Relaxed structures from a DFT study of interstitial Ni in GaAl7N8 (Cm)

They can include metastable forms and reference structures, such as a clean host or a free molecule. Learned potentials proposed many of the starting structures, and made any amorphous part.

A periodic cell (Al28Ga4N32Ni, charge +2, atomic moments summing to 1.9 μB), relaxed in r2SCAN:
65
Lattice="-5.0094 -6.2314 -5.3961 5.0094 -6.2314 5.3961 -5.0098 -6.2314 5.3975" pbc="T T T"
Al -4.907 -7.62 -2.595
N -4.455 -9.349 -1.886
Al -2.512 -9.348 -1.806
Al -2.494 -6.2 -1.792
Al -2.498 -3.117 -1.81
N -4.391 -6.129 -1.738
Al -5.051 -12.489 0.027
N -1.973 -12.457 0.001
Ga -0.034 -12.456 -0.002
N -7.003 -9.348 0.02
Ga -5.061 -9.349 0
N -1.944 -9.348 -0.008
Al -0.037 -9.349 0.017
N -1.973 -6.239 0.001
Ga -0.034 -6.241 -0.002
N -1.889 -3.116 0.025
Al -7.538 -10.911 0.918
N -4.418 -10.949 0.879
Al -2.526 -10.898 0.893
N 0.592 -10.878 0.926
Al -2.526 -7.798 0.892
N 0.592 -7.819 0.926
N -4.418 -7.748 0.879
Al -2.584 -4.726 0.879
N 0.551 -4.607 0.942
N 0.551 -1.628 0.942
Ni -0.86 -3.117 1.796
N -6.966 -14.009 2.707
Al -5.058 -14.023 2.721
N -1.887 -14.045 2.698
N -6.906 -10.899 2.704
Al -5.016 -10.924 2.651
N -1.905 -10.917 2.685
Al -0.013 -10.873 2.7
Al -5.016 -7.773 2.651
N -1.905 -7.778 2.684
Al -0.012 -7.824 2.7
N -1.886 -4.651 2.698
Al 0.101 -4.846 2.801
N -4.38 -9.349 3.469
Al -2.487 -9.348 3.544
N -4.472 -15.58 3.612
N -4.405 -12.464 3.554
Al -2.514 -12.452 3.597
N 0.619 -9.348 3.578
Al 2.516 -6.265 3.605
N -4.405 -6.233 3.554
Al -2.514 -6.244 3.597
Al -2.601 -15.579 3.664
N 0.619 -6.336 3.658
Al -4.892 -9.348 5.195
N -1.948 -12.459 5.398
Al -0.042 -12.439 5.423
N -2.017 -9.348 5.376
Ga -0.049 -9.349 5.398
N -1.947 -6.237 5.398
Al -2.528 -14.016 6.314
Al -2.522 -10.902 6.304
N 0.563 -10.926 6.345
Al -2.521 -7.794 6.303
N 0.563 -7.771 6.345
Al 2.425 -7.739 6.277
N -1.896 -14.029 8.1
N -1.956 -10.919 8.103
Al -0.048 -10.905 8.117

A periodic cell (Al28Ga4N32Ni, charge +4), relaxed in r2SCAN:
65
Lattice="-5.0094 -6.2314 -5.3961 5.0094 -6.2314 5.3961 -5.0098 -6.2314 5.3975" pbc="T T T"
Al -5.078 -7.728 -2.664
N -4.307 -9.347 -1.935
N -4.415 -6.231 -1.803
Al -2.543 -6.206 -1.804
Al -2.366 -9.346 -1.545
N -6.865 -12.34 -0.067
Al -0.081 -3.115 -0.083
N -1.946 -12.461 0.003
Al -4.968 -12.423 -0.018
N -6.943 -9.346 -0.038
Al -4.968 -6.271 -0.018
N -1.946 -6.231 0.004
N -1.941 -3.115 -0.013
Ga -5.015 -9.347 0.062
N -1.84 -9.346 0.153
Al -7.5 -10.87 0.905
N -4.368 -10.923 0.915
N -4.368 -7.771 0.915
Al -2.535 -4.662 0.887
Al -2.486 -10.915 0.979
N 0.63 -10.894 0.951
Al -2.486 -7.777 0.979
N 0.63 -7.799 0.95
N 0.697 -4.553 0.966
N 0.697 -1.677 0.967
N -6.98 -14.092 2.661
Al -4.993 -14.043 2.69
N -1.926 -14.038 2.667
N -6.913 -10.917 2.69
Al -5.021 -10.906 2.692
Al -0.013 -10.9 2.731
Al -5.021 -7.786 2.692
Al -0.013 -7.793 2.73
N -1.926 -4.655 2.667
Al -0.069 -4.733 2.733
N -1.911 -10.909 2.767
N -1.911 -7.784 2.767
N -4.453 -15.578 3.618
Al -2.533 -15.578 3.575
N -4.419 -12.474 3.557
Al -2.511 -12.498 3.565
N -4.444 -9.346 3.581
Al -2.566 -9.347 3.591
N 0.593 -9.346 3.579
Al 2.498 -9.347 3.579
Al 2.467 -6.255 3.592
N -4.418 -6.219 3.557
Al -2.51 -6.194 3.565
N 0.595 -6.231 3.593
N -1.856 -12.586 5.328
Ga -5.03 -18.624 5.364
Al -4.96 -15.578 5.449
Ga -5.029 -12.531 5.365
Ga 0.024 -9.346 5.409
N -2.037 -9.347 5.499
Al -2.368 -11.121 6.179
Al -2.371 -7.572 6.18
Al -2.491 -14.055 6.301
N 0.567 -10.951 6.309
Al 2.475 -7.798 6.283
N 0.568 -7.742 6.309
Ni -3.229 -9.347 7.192
N -1.904 -14.007 8.086
Al 0.017 -10.881 8.087
N -1.971 -10.832 8.057

A periodic cell (Al28Ga4N32Ni), relaxed in r2SCAN:
65
Lattice="-5.0094 -6.2314 -5.3961 5.0094 -6.2314 5.3961 -5.0098 -6.2314 5.3975" pbc="T T T"
Al -4.985 -7.794 -2.696
Al -2.476 -9.352 -1.8
N -4.368 -9.341 -1.84
N -4.405 -6.238 -1.805
Al -2.503 -6.225 -1.807
Al -2.434 -3.125 -1.83
N -6.927 -12.447 0.009
N -1.913 -12.445 0.003
N -6.96 -9.348 -0.005
Ga -5.01 -9.331 -0.014
N -1.885 -9.343 -0.001
Al -4.997 -6.26 -0.007
N -1.952 -6.23 -0.007
N -1.856 -3.131 0.01
Al -5.051 -12.365 0.051
Al -7.521 -10.894 0.912
N -4.377 -10.884 0.926
Al -2.485 -10.897 0.898
N 0.62 -10.886 0.896
N -4.385 -7.765 0.906
Al -2.508 -7.793 0.881
N 0.625 -7.802 0.865
Al -2.477 -4.67 0.905
N 0.61 -4.644 0.925
N 0.633 -1.589 0.925
Al -0.044 -7.782 2.585
N -6.901 -14.017 2.713
Al -5.003 -14.003 2.749
N -1.868 -14.026 2.721
N -6.871 -10.923 2.69
Al -4.979 -10.9 2.704
N -1.894 -10.907 2.696
Al 0.002 -10.935 2.665
Al -4.975 -7.788 2.688
N -1.917 -7.791 2.677
N -1.891 -4.666 2.705
Al 0.004 -4.649 2.695
N 0.663 -9.392 3.366
N -4.408 -15.586 3.596
Al -2.506 -15.578 3.592
Al -2.479 -12.463 3.596
N -4.368 -12.442 3.578
Al -2.5 -9.353 3.583
N -4.399 -9.342 3.595
N -4.361 -6.246 3.563
Al -2.476 -6.229 3.593
N 0.602 -6.183 3.56
Al 2.529 -6.24 3.591
Ni 0.903 -7.97 4.599
Al -4.992 -15.586 5.391
N -1.89 -12.462 5.397
Ga -5.015 -12.442 5.383
N -2.011 -9.377 5.415
Al -4.971 -9.345 5.399
Ga -4.986 -6.242 5.389
Ga -0.122 -9.535 5.512
Al -2.49 -14.018 6.292
Al -2.528 -10.943 6.324
Al -2.488 -7.78 6.314
Al 2.558 -7.778 6.325
N 0.637 -11.012 6.361
N 0.642 -7.633 6.447
N -1.849 -14.012 8.065
N -1.879 -10.91 8.1
Al 0.015 -10.929 8.13

A periodic cell (Al28Ga4N32Ni, charge -2), relaxed in r2SCAN:
65
Lattice="-5.0094 -6.2314 -5.3961 5.0094 -6.2314 5.3961 -5.0098 -6.2314 5.3975" pbc="T T T"
Al -5.013 -7.769 -2.626
Al -2.475 -9.356 -1.804
N -4.366 -9.344 -1.836
N -4.403 -6.207 -1.787
Al -2.505 -6.221 -1.8
Al -2.291 -3.125 -1.82
N -6.979 -12.412 0.023
Ga -5.01 -9.37 0.002
N -1.906 -9.354 -0.005
N -6.962 -9.335 0.022
Al 0.001 -9.334 0.025
Ga -0.035 -6.278 0.027
N -1.973 -6.235 -0.014
N -1.758 -3.114 0.002
N -4.391 -10.985 0.866
Al -7.523 -10.893 0.918
Al -2.505 -10.934 0.874
N 0.611 -10.853 0.907
Al -2.523 -7.79 0.873
N -4.407 -7.736 0.864
Al -2.429 -4.636 0.889
N 0.604 -7.834 0.959
N 0.496 -4.76 0.995
N 0.491 -1.483 1.001
Al -5.009 -10.972 2.635
Al -4.997 -7.761 2.64
N -1.955 -7.792 2.624
N -6.888 -14.019 2.734
Al -4.954 -14.01 2.695
N -6.861 -10.97 2.672
N -1.886 -10.94 2.671
Al 0.047 -10.875 2.701
N -1.909 -4.652 2.726
Al -0.011 -4.687 2.744
N -1.853 -14.032 2.789
Al 0.035 -7.827 2.834
N -4.541 -9.368 3.437
N 0.9 -9.411 3.422
Al -2.663 -9.455 3.511
N -4.398 -6.206 3.516
N -4.414 -15.572 3.622
Al -2.513 -15.572 3.622
N -4.372 -12.458 3.6
Al -2.483 -12.471 3.614
Al -2.528 -6.205 3.572
N 0.693 -6.18 3.576
Al 2.548 -6.211 3.575
Ni -1.491 -8.038 4.623
Ga 0.195 -9.207 5.317
Ga -4.988 -18.647 5.37
N -1.898 -12.443 5.416
Al 0.015 -12.401 5.397
Al -4.761 -9.367 5.402
N -2.793 -9.405 5.405
Al 0.033 -6.39 5.357
N 3.114 -6.206 5.357
Al -2.517 -14.007 6.318
Al -2.62 -10.945 6.326
N 0.673 -10.886 6.298
Al 2.707 -7.782 6.327
Al -2.644 -7.79 6.415
N 0.892 -7.676 6.46
N -1.852 -13.972 8.069
N -1.867 -10.88 8.068
Al 0.02 -10.863 8.053

A periodic cell (Al28Ga4N32Ni, charge -1, atomic moments summing to 0.6 μB), relaxed in r2SCAN:
65
Lattice="-5.0094 -6.2314 -5.3961 5.0094 -6.2314 5.3961 -5.0098 -6.2314 5.3975" pbc="T T T"
Al -4.975 -7.785 -2.697
N -4.364 -9.34 -1.85
Al -2.47 -9.351 -1.81
Al -7.502 -9.344 -1.801
N -4.408 -6.225 -1.812
Al -2.507 -6.213 -1.809
Al -2.434 -3.121 -1.841
N -6.918 -12.452 -0.001
Al -5.026 -12.356 0.006
N -1.887 -12.431 -0.02
N -6.952 -9.345 -0.001
Ga -5.006 -9.322 -0.021
N -1.878 -9.341 -0.008
Al -4.998 -6.261 -0.018
N -1.942 -6.233 -0.02
N -1.84 -3.128 0
Al -7.511 -10.897 0.908
N -4.375 -10.864 0.9
Al -2.484 -10.9 0.885
N 0.63 -10.886 0.9
N -4.382 -7.771 0.894
Al -2.504 -7.787 0.872
N 0.626 -7.786 0.864
Al -2.473 -4.673 0.893
N 0.582 -4.66 0.918
N 0.612 -1.576 0.919
Al -0.026 -7.774 2.604
Al -5.013 -14.054 2.685
N -6.931 -13.999 2.712
N -1.847 -14.03 2.721
N -6.863 -10.924 2.681
Al -4.973 -10.914 2.681
N -1.893 -10.911 2.682
Al 0.011 -10.905 2.678
Al -4.973 -7.779 2.677
N -1.913 -7.787 2.668
N -1.88 -4.663 2.704
Al 0.007 -4.651 2.688
N 0.709 -9.35 3.286
N -4.375 -15.587 3.636
N -4.376 -12.465 3.555
Al -2.489 -12.471 3.581
Al -2.496 -9.355 3.57
N -4.405 -9.345 3.565
Al 2.516 -6.255 3.596
N -4.36 -6.238 3.558
Al -2.479 -6.226 3.582
N 0.607 -6.193 3.558
Ni 0.8 -8.182 4.717
Al -4.981 -15.578 5.405
Ga -5.018 -12.455 5.353
N -1.897 -12.468 5.388
N -2.131 -9.395 5.393
Al -4.948 -9.348 5.381
Ga -4.974 -6.224 5.375
Ga -0.265 -9.493 5.979
Al -2.495 -14.018 6.294
Al -2.562 -10.959 6.317
Al -2.511 -7.785 6.304
Al 2.605 -7.755 6.309
N 0.683 -11.114 6.378
N 0.769 -7.449 6.447
N -1.846 -14.005 8.065
N -1.91 -10.931 8.104
Al 0.007 -10.903 8.118

A periodic cell (Al28Ga4N32Ni, charge +1, atomic moments summing to 0.9 μB), relaxed in r2SCAN:
65
Lattice="-5.0094 -6.2314 -5.3961 5.0094 -6.2314 5.3961 -5.0098 -6.2314 5.3975" pbc="T T T"
Al -4.974 -7.799 -2.675
Al -2.389 -3.157 -1.864
Al -7.512 -9.353 -1.793
N -4.368 -9.363 -1.833
Al -2.477 -9.35 -1.799
N -4.402 -6.23 -1.8
Al -2.503 -6.236 -1.806
N -6.938 -12.46 0.004
N -1.925 -12.452 0.002
N -6.959 -9.354 0.002
Ga -5.011 -9.335 -0.006
N -1.888 -9.345 -0.003
Al -4.999 -6.25 -0.004
N -1.951 -6.227 -0.008
N -1.904 -3.107 -0.001
Al -5.082 -12.362 0.065
Al -7.525 -10.9 0.904
N -4.379 -10.902 0.931
Al -2.486 -10.892 0.9
N 0.616 -10.878 0.909
N -4.387 -7.761 0.907
Al -2.511 -7.792 0.875
N 0.625 -7.817 0.875
Al -2.491 -4.672 0.902
N 0.6 -4.646 0.926
N 0.608 -1.591 0.93
Al -0.067 -7.803 2.577
N -6.901 -14.021 2.704
N -6.871 -10.944 2.677
Al -4.979 -10.911 2.706
N -1.893 -10.902 2.7
Al 0.001 -10.936 2.673
Al -4.978 -7.787 2.685
N -1.924 -7.797 2.68
N -1.893 -4.672 2.702
Al -0.001 -4.664 2.698
Al -5.005 -14.012 2.75
N -1.854 -14.025 2.756
N 0.654 -9.386 3.471
N -4.403 -15.586 3.592
N -4.366 -12.455 3.569
Al -2.475 -12.457 3.611
Al -2.526 -9.354 3.577
N -4.422 -9.346 3.598
N -4.378 -6.236 3.556
Al -2.492 -6.231 3.586
N 0.597 -6.234 3.581
Al 2.577 -6.21 3.566
Ni 1.099 -7.868 4.572
Al -4.996 -15.589 5.383
Ga -5.016 -12.452 5.382
N -1.893 -12.454 5.405
N -2.009 -9.355 5.397
Al -4.992 -9.344 5.401
Ga -4.988 -6.234 5.391
Ga -0.131 -9.488 5.46
Al -2.49 -14.017 6.286
N 0.625 -10.968 6.33
Al -2.531 -10.928 6.311
Al -2.514 -7.782 6.316
Al 2.615 -7.769 6.388
N 0.649 -7.715 6.412
N -1.858 -14.016 8.065
N -1.877 -10.894 8.084
Al 0.019 -10.912 8.108

A periodic cell (Al28Ga4N32Ni, charge +3, atomic moments summing to 0.9 μB), relaxed in r2SCAN:
65
Lattice="-5.0094 -6.2314 -5.3961 5.0094 -6.2314 5.3961 -5.0098 -6.2314 5.3975" pbc="T T T"
Al -5.072 -7.724 -2.68
N -4.311 -9.347 -1.946
N -4.411 -6.229 -1.804
Al -2.526 -6.209 -1.798
Al -2.343 -9.332 -1.585
N -6.866 -12.349 -0.058
Al -0.07 -3.124 -0.073
N -1.95 -12.46 0.006
Al -4.967 -12.428 -0.017
N -6.94 -9.347 -0.037
Ga -5.006 -9.348 0.038
Al -4.965 -6.265 -0.016
Ga -0.017 -6.272 -0.018
N -1.956 -6.235 0.008
N -1.937 -3.115 -0.008
N -1.847 -9.346 0.134
Al -7.503 -10.869 0.907
N -4.371 -10.922 0.913
N 0.628 -10.89 0.944
N -4.373 -7.773 0.913
N 0.627 -7.81 0.943
Al -2.529 -4.668 0.889
N 0.649 -4.623 0.925
N 0.665 -1.634 0.941
Al -2.486 -10.913 0.967
Al -2.488 -7.779 0.968
N -6.938 -14.043 2.688
Al -4.995 -14.022 2.703
N -1.925 -14.034 2.672
N -6.914 -10.907 2.694
Al -5.019 -10.906 2.693
Al -0.007 -10.899 2.724
Al -5.022 -7.787 2.692
Al -0.008 -7.795 2.722
N -1.926 -4.658 2.674
Al -0.063 -4.741 2.707
N -1.907 -10.904 2.761
N -1.908 -7.786 2.761
N -4.45 -15.577 3.614
Al -2.533 -15.578 3.576
N -4.405 -12.464 3.559
Al -2.51 -12.491 3.57
N -4.442 -9.345 3.581
Al -2.562 -9.345 3.6
N 0.591 -9.346 3.585
Al 2.499 -9.344 3.586
N -4.412 -6.224 3.558
Al -2.511 -6.201 3.571
N 0.596 -6.233 3.592
Al 2.478 -6.246 3.596
N -1.854 -12.579 5.335
Ga -5.021 -18.656 5.379
Al -4.961 -15.58 5.447
Ga 0.013 -9.347 5.419
N -2.05 -9.348 5.508
Al -2.407 -11.129 6.201
Al -2.386 -7.568 6.22
Al -2.495 -14.056 6.301
N 0.574 -10.949 6.314
Al 2.479 -7.796 6.283
N 0.574 -7.744 6.314
Ni -3.257 -9.352 7.178
N -1.906 -14.01 8.089
N -1.95 -10.859 8.07
Al 0.01 -10.892 8.094

A periodic cell (Al28Ga4N32Ni, charge +2, atomic moments summing to 1.9 μB), relaxed in r2SCAN:
65
Lattice="-5.0094 -6.2314 -5.3961 5.0094 -6.2314 5.3961 -5.0098 -6.2314 5.3975" pbc="T T T"
Al -4.98 -7.847 -2.664
Al -7.53 -9.404 -1.763
N -4.374 -9.387 -1.802
N -4.463 -6.265 -1.762
Al -2.55 -6.257 -1.782
Al -2.524 -3.145 -1.775
Al -2.489 -9.358 -1.71
N -6.924 -12.495 0.038
Al -5.021 -12.491 0.03
Ga -0.02 -12.485 0.046
N -6.981 -9.37 0.033
Ga -5.035 -9.373 0.024
Al -5.012 -6.252 0.044
N -2.002 -6.247 0.017
N -1.942 -3.151 0.023
N -1.971 -12.5 0.078
N -1.916 -9.362 0.082
Al -0.009 -9.381 0.054
Ga -0.092 -6.331 0.077
Al -0.071 -3.083 0.073
N -4.418 -10.961 0.941
Al -7.542 -10.936 0.93
Al -2.536 -10.928 0.943
Al -2.54 -7.8 0.925
Al -2.535 -4.695 0.943
N 0.636 -4.669 0.934
N 0.583 -10.904 0.971
N 0.611 -7.855 0.963
N -4.431 -7.785 0.963
N 0.607 -1.607 0.959
Al -5.022 -14.054 2.743
N -1.865 -14.146 2.688
N -6.918 -14.045 2.747
N -6.951 -10.936 2.729
Al -5.086 -10.936 2.663
Al -0.007 -10.929 2.747
Al -5.025 -7.803 2.741
Al 0.029 -7.789 2.734
N -1.866 -7.723 2.686
N -1.9 -4.694 2.722
Al -0.004 -4.7 2.749
N -1.951 -10.925 2.786
Al -2.381 -12.656 3.538
Al -2.408 -9.203 3.539
N -4.363 -12.466 3.606
N -4.399 -9.397 3.643
N 0.582 -9.366 3.599
N -4.381 -6.273 3.612
Al -2.492 -6.224 3.639
N 0.601 -6.247 3.632
N -4.418 -15.591 3.651
Al 2.495 -6.272 3.682
Ni -3.356 -10.933 4.544
N -1.953 -12.454 5.426
N -2.005 -9.407 5.421
Ga -0.008 -9.379 5.438
Al -2.52 -14.055 6.346
Al -2.524 -7.802 6.345
Al 2.474 -7.84 6.322
N 0.574 -10.962 6.374
N 0.582 -7.788 6.36
Al -2.395 -10.93 6.547
N -1.911 -14.042 8.145
Al 0.034 -10.934 8.182
N -1.856 -10.935 8.26

A periodic cell (Al28Ga4N32Ni, charge +2, atomic moments summing to 1.9 μB), relaxed in r2SCAN:
65
Lattice="-5.0094 -6.2314 -5.3961 5.0094 -6.2314 5.3961 -5.0098 -6.2314 5.3975" pbc="T T T"
Al -5.013 -7.768 -2.802
N -4.341 -9.344 -2.026
Al -2.451 -9.344 -1.901
N -4.435 -6.228 -1.861
Al -2.536 -6.241 -1.858
Ga -4.892 -9.344 -0.285
N -1.944 -9.343 -0.069
N -1.997 -6.231 -0.058
N -6.952 -9.344 -0.025
Ga -0.048 -6.249 -0.035
N -1.926 -3.112 -0.033
Al -7.592 -10.968 0.82
Al -2.515 -10.891 0.849
Al -2.518 -7.796 0.848
N 0.595 -4.652 0.825
N 0.595 -1.574 0.825
N -4.45 -10.901 0.883
N 0.57 -10.863 0.885
N -4.452 -7.787 0.884
N 0.569 -7.826 0.885
Al -2.524 -4.667 0.863
Ni -5.87 -9.344 1.731
N -6.909 -13.997 2.631
Al -5.015 -14.046 2.643
N -1.892 -14.031 2.65
N -6.894 -10.883 2.642
N -1.947 -10.907 2.648
N -1.947 -7.782 2.646
Al -0.005 -4.689 2.593
Al -4.912 -11.072 2.746
Al -0.04 -10.897 2.658
Al -0.041 -7.791 2.658
Al -4.912 -7.617 2.746
N -1.894 -4.655 2.65
Al -2.523 -15.573 3.531
N -4.477 -9.345 3.495
Al -2.526 -9.343 3.53
N 0.576 -9.344 3.514
N 0.575 -6.228 3.534
Al 2.474 -6.215 3.539
N -4.424 -15.575 3.56
N -4.354 -12.559 3.561
Al -2.466 -12.488 3.554
Al 2.435 -9.344 3.622
Al -2.466 -6.201 3.551
N -4.354 -6.129 3.561
Al -5.039 -15.576 5.348
N -1.91 -12.451 5.348
Al -0.017 -12.447 5.343
Al -5.041 -9.344 5.346
N -1.991 -9.343 5.327
N -1.91 -6.236 5.345
Al -0.017 -6.239 5.341
N 3.014 -6.226 5.339
Ga -0.04 -9.342 5.354
Ga 4.963 -6.207 5.362
Al -2.584 -13.952 6.215
Al -2.52 -10.898 6.234
Al -2.52 -7.788 6.234
N 0.596 -10.932 6.268
N 0.596 -7.752 6.267
Al 2.485 -7.79 6.258
N -1.883 -14.035 8.038
N -1.899 -10.922 8.028
Al -0.005 -10.873 8.041

A periodic cell (Al28Ga4N32Ni, charge +1, atomic moments summing to 1 μB), relaxed in r2SCAN:
65
Lattice="-5.0094 -6.2314 -5.3961 5.0094 -6.2314 5.3961 -5.0098 -6.2314 5.3975" pbc="T T T"
Al -4.928 -7.717 -2.579
N -4.366 -9.344 -1.785
Al -2.478 -9.344 -1.762
Al -2.503 -6.213 -1.788
N -4.399 -6.171 -1.745
N -1.915 -3.138 -0.067
N -6.958 -12.469 0.015
Al -5.054 -12.46 0.02
Ga -0.035 -12.466 0.022
N -1.982 -12.439 0.008
N -6.989 -9.345 0.05
Ga -5.035 -9.347 0.035
N -1.917 -9.343 0.038
Al -0.026 -9.348 0.046
N -1.968 -6.253 0.008
Ga -0.018 -6.24 0.021
N -4.414 -10.95 0.926
Al -7.537 -10.917 0.926
Al -2.525 -10.891 0.923
N 0.595 -10.882 0.943
Al -2.522 -7.796 0.923
N 0.603 -7.823 0.944
N -4.412 -7.744 0.931
Al -2.591 -4.735 0.865
N 0.615 -4.649 0.935
N 0.543 -1.622 0.959
Ni -1.241 -3.056 1.774
N -6.945 -14.011 2.719
Al -5.045 -14.011 2.729
N -6.916 -10.909 2.703
Al -5.024 -10.911 2.692
N -1.91 -10.9 2.714
Al -0.017 -10.89 2.716
Al -5.023 -7.775 2.699
N -1.909 -7.77 2.712
Al -0.016 -7.788 2.714
N -1.915 -4.654 2.724
N -1.912 -13.976 2.779
Al 0.079 -4.715 2.762
N -4.395 -9.344 3.537
N -4.473 -15.571 3.632
N -4.41 -12.456 3.573
Al -2.518 -12.429 3.634
Al -2.501 -9.336 3.581
N 0.602 -9.338 3.569
Al 2.496 -9.348 3.565
N 0.592 -6.26 3.636
N -4.407 -6.228 3.578
Al -2.518 -6.228 3.611
Al 2.494 -6.235 3.606
Al -2.605 -15.556 3.703
Al -4.929 -9.381 5.29
N -1.925 -12.453 5.426
Al -0.031 -12.457 5.427
N -2 -9.34 5.4
Ga -0.04 -9.342 5.4
Al -2.52 -14.005 6.328
Al -2.5 -10.903 6.324
N 0.562 -10.929 6.345
Al -2.531 -7.793 6.324
N 0.552 -7.753 6.34
Al 2.403 -7.714 6.276
N -1.908 -14.01 8.113
N -1.924 -10.904 8.122
Al -0.03 -10.903 8.129

A periodic cell (Al28Ga4N32Ni), relaxed in r2SCAN:
65
Lattice="-5.0094 -6.2314 -5.3961 5.0094 -6.2314 5.3961 -5.0098 -6.2314 5.3975" pbc="T T T"
Al -5.032 -7.759 -2.702
N -4.371 -9.298 -1.866
Al -2.49 -9.318 -1.808
N -4.449 -6.201 -1.807
Al -2.547 -6.213 -1.806
Ni -6.56 -10.843 -0.889
Al -4.998 -12.443 -0.001
N -1.979 -12.429 -0.006
Ga -0.032 -12.438 -0.007
Ga -4.999 -9.312 -0.007
N -1.924 -9.321 -0.003
Al -0.02 -9.309 0.002
N -7.048 -9.225 0.047
N -1.99 -6.213 -0.02
Ga -0.042 -6.197 -0.011
N -1.931 -3.077 -0.014
Al -0.028 -3.089 -0.004
N -4.382 -10.911 0.946
Al -2.503 -10.872 0.913
N 0.542 -10.846 0.938
Al -2.523 -7.771 0.889
N 0.57 -7.777 0.917
N -4.416 -7.726 0.916
Al -2.543 -4.641 0.855
N 0.597 -4.614 0.9
N 0.572 -1.564 0.914
Al -7.616 -10.873 1.008
N -1.941 -4.648 2.59
N -6.938 -13.986 2.698
Al -5.054 -13.973 2.685
N -1.923 -13.961 2.682
N -6.934 -10.879 2.733
Al -5.029 -10.878 2.701
N -1.928 -10.87 2.715
Al -0.047 -10.872 2.719
Al -5.052 -7.775 2.685
N -1.924 -7.798 2.681
Al -0.023 -7.765 2.696
Al 0.007 -4.646 2.678
Al -2.619 -15.454 3.534
Al -2.582 -6.287 3.535
N -4.446 -6.217 3.541
N -4.487 -15.535 3.579
N -4.415 -12.435 3.555
Al -2.522 -12.42 3.599
N -4.45 -9.316 3.594
Al -2.549 -9.328 3.595
N 0.595 -9.318 3.554
Al 2.488 -9.304 3.595
N 0.604 -6.226 3.574
Al 2.491 -6.199 3.589
N -1.929 -12.419 5.397
Al -0.026 -12.436 5.389
N -1.987 -9.327 5.391
Ga -0.038 -9.314 5.388
N -1.948 -6.288 5.439
Al -2.55 -13.944 6.319
Al -2.525 -10.877 6.297
N 0.577 -10.907 6.3
Al -2.547 -7.788 6.311
Al 2.487 -7.757 6.285
N 0.599 -7.738 6.315
N -1.927 -13.983 8.099
N -1.919 -10.88 8.088
Al -0.025 -10.878 8.08

A periodic cell (Al28Ga4N32Ni, charge -1, atomic moments summing to 0.7 μB), relaxed in r2SCAN:
65
Lattice="-5.0094 -6.2314 -5.3961 5.0094 -6.2314 5.3961 -5.0098 -6.2314 5.3975" pbc="T T T"
Al -5.022 -7.774 -2.639
Al -2.477 -9.357 -1.797
N -4.37 -9.343 -1.837
N -4.407 -6.214 -1.789
Al -2.51 -6.222 -1.797
Al -2.336 -3.12 -1.811
N -6.937 -12.418 0.021
Ga -5.006 -9.357 0.001
N -1.9 -9.353 0
N -6.956 -9.34 0.011
Al 0.006 -9.339 0.011
Ga -0.031 -6.264 0.012
N -1.97 -6.23 -0.01
N -1.782 -3.112 0
N -4.384 -10.959 0.889
Al -7.515 -10.894 0.911
Al -2.496 -10.923 0.88
N 0.618 -10.859 0.906
Al -2.511 -7.789 0.878
N 0.617 -7.831 0.932
N -4.397 -7.74 0.883
Al -2.437 -4.638 0.89
N 0.529 -4.738 0.978
N 0.511 -1.504 0.987
N -1.918 -7.79 2.634
N -6.891 -14.018 2.737
Al -4.968 -14.011 2.703
N -6.881 -10.951 2.679
Al -5.019 -10.953 2.654
N -1.883 -10.938 2.673
Al 0.037 -10.889 2.694
Al -5.005 -7.764 2.655
N -1.906 -4.65 2.715
Al -0.01 -4.679 2.731
N -1.873 -14.028 2.763
Al 0.049 -7.81 2.756
Al -2.649 -9.456 3.505
N -4.518 -9.361 3.474
N 0.823 -9.392 3.457
N -4.393 -6.214 3.529
N -4.414 -15.575 3.61
Al -2.514 -15.571 3.612
N -4.375 -12.454 3.585
Al -2.485 -12.47 3.61
Al -2.522 -6.195 3.566
N 0.66 -6.196 3.58
Al 2.533 -6.22 3.582
Ni -1.483 -8.03 4.626
Ga 0.198 -9.252 5.341
Ga -5.001 -18.656 5.376
N -1.893 -12.458 5.41
Al 0.015 -12.419 5.398
Al -4.77 -9.362 5.401
N -2.636 -9.412 5.417
Al 0.05 -6.31 5.381
N 3.093 -6.215 5.368
Al -2.504 -14.016 6.306
Al -2.59 -10.964 6.336
N 0.654 -10.893 6.301
Al 2.662 -7.79 6.317
Al -2.636 -7.779 6.427
N 0.815 -7.7 6.42
N -1.869 -13.985 8.075
N -1.874 -10.894 8.085
Al 0.014 -10.875 8.067

A periodic cell (Al28Ga4N32Ni, charge -2), relaxed in r2SCAN:
65
Lattice="-5.0094 -6.2314 -5.3961 5.0094 -6.2314 5.3961 -5.0098 -6.2314 5.3975" pbc="T T T"
Al -5.015 -7.83 -2.727
Al -2.599 -6.262 -1.881
N -4.471 -6.247 -1.862
Al -2.51 -9.373 -1.795
Al -2.493 -3.132 -1.795
N -4.399 -9.293 -1.712
N -2.225 -6.311 -0.069
N -1.972 -12.464 0.019
N -6.972 -9.361 -0.004
N -1.914 -9.369 0.013
Al -0.007 -9.352 0.006
Al -4.924 -6.251 -0.011
Al -0.026 -3.269 -0.025
N -1.971 -3.079 0.017
Ga -0.022 -0.031 0.001
Al -5.018 -12.47 0.075
Ga -5.035 -9.335 0.074
Al -7.55 -10.915 0.879
Al -2.527 -10.911 0.918
N 0.587 -10.902 0.897
Al -2.516 -7.826 0.913
Al -2.49 -4.688 0.878
N 0.581 -1.609 0.882
N -4.419 -10.923 0.958
N 0.658 -8.001 1.021
N -4.415 -7.769 0.971
Ni 0.766 -6.173 1.294
N 0.875 -4.274 1.274
N -6.934 -14.054 2.676
Al -5.023 -14.068 2.676
N -1.886 -14.054 2.696
N -6.964 -10.917 2.654
N -1.898 -10.902 2.698
Al -0.013 -10.91 2.674
Al -4.991 -7.773 2.732
N -1.894 -7.803 2.709
N -1.907 -4.671 2.712
Al -5.027 -10.891 2.764
Al -0.013 -7.835 2.751
Al -0.01 -4.607 2.835
N -4.313 -12.545 3.355
N -4.41 -15.588 3.605
Al -2.521 -15.572 3.597
Al -2.473 -12.487 3.596
Al -2.502 -9.355 3.597
N 0.626 -9.391 3.576
N -4.362 -9.294 3.568
N -4.355 -6.234 3.581
Al -2.473 -6.247 3.602
Al 2.501 -6.243 3.602
N 0.595 -6.242 3.698
Ga -5.359 -11.926 4.922
N -1.822 -12.472 5.379
N -1.898 -9.352 5.372
Ga 0.027 -9.369 5.396
N -1.913 -6.25 5.409
Al -2.482 -14.023 6.317
N 0.614 -10.942 6.344
Al -2.544 -7.837 6.277
N 0.597 -7.793 6.311
Al 2.484 -7.785 6.317
Al -2.38 -10.892 6.36
N -1.869 -14.034 8.132
Al 0.05 -10.922 8.13
N -1.807 -10.927 8.179
